Relaxed crystal structures

LaY3S6 (P21/m), relaxed in r2SCAN:
{"group": "P2_1/m", "cell": {"a": 11.122, "b": 4.021, "c": 11.392, "beta": 108.75}, "sites": [["La", "2e", 0.0506, 0.25, 0.1949], ["Y", "2e", 0.1614, 0.25, 0.5876], ["Y", "2e", 0.4439, 0.25, 0.333], ["Y", "2e", 0.6794, 0.25, 0.0016], ["S", "2e", 0.1196, 0.25, 0.9628], ["S", "2e", 0.3938, 0.25, 0.5571], ["S", "2e", 0.4776, 0.25, 0.1109], ["S", "2e", 0.7315, 0.25, 0.7709], ["S", "2e", 0.8031, 0.25, 0.2514], ["S", "2e", 0.9179, 0.25, 0.5925]]}

LaGeSe3 (P21/c), relaxed in r2SCAN:
{"group": "P2_1/c", "cell": {"a": 7.026, "b": 7.986, "c": 11.733, "beta": 124.43}, "sites": [["La", "4e", 0.2129, 0.1244, 0.2518], ["Ge", "4e", 0.1461, 0.6009, 0.0689], ["Se", "4e", 0.0808, 0.1791, 0.9334], ["Se", "4e", 0.2919, 0.6906, 0.9416], ["Se", "4e", 0.4209, 0.024, 0.7803]]}

LaYS3 (P21/m), relaxed in r2SCAN:
{"group": "P2_1/m", "cell": {"a": 11.136, "b": 4.028, "c": 21.773, "beta": 101.27}, "sites": [["La", "2e", 0.0912, 0.25, 0.364], ["La", "2e", 0.1998, 0.25, 0.0369], ["La", "2e", 0.309, 0.25, 0.2332], ["La", "2e", 0.698, 0.25, 0.2668], ["Y", "2e", 0.03, 0.25, 0.8502], ["Y", "2e", 0.1799, 0.25, 0.5462], ["Y", "2e", 0.4469, 0.25, 0.9165], ["Y", "2e", 0.523, 0.25, 0.5876], ["S", "2e", 0.0372, 0.25, 0.2297], ["S", "2e", 0.1249, 0.25, 0.663], ["S", "2e", 0.255, 0.25, 0.8233], ["S", "2e", 0.3636, 0.25, 0.4644], ["S", "2e", 0.453, 0.25, 0.134], ["S", "2e", 0.4935, 0.25, 0.7202], ["S", "2e", 0.6438, 0.25, 0.0137], ["S", "2e", 0.6575, 0.25, 0.4016], ["S", "2e", 0.7484, 0.25, 0.6732], ["S", "2e", 0.795, 0.25, 0.8649], ["S", "2e", 0.914, 0.25, 0.5363], ["S", "2e", 0.9423, 0.25, 0.0565]]}
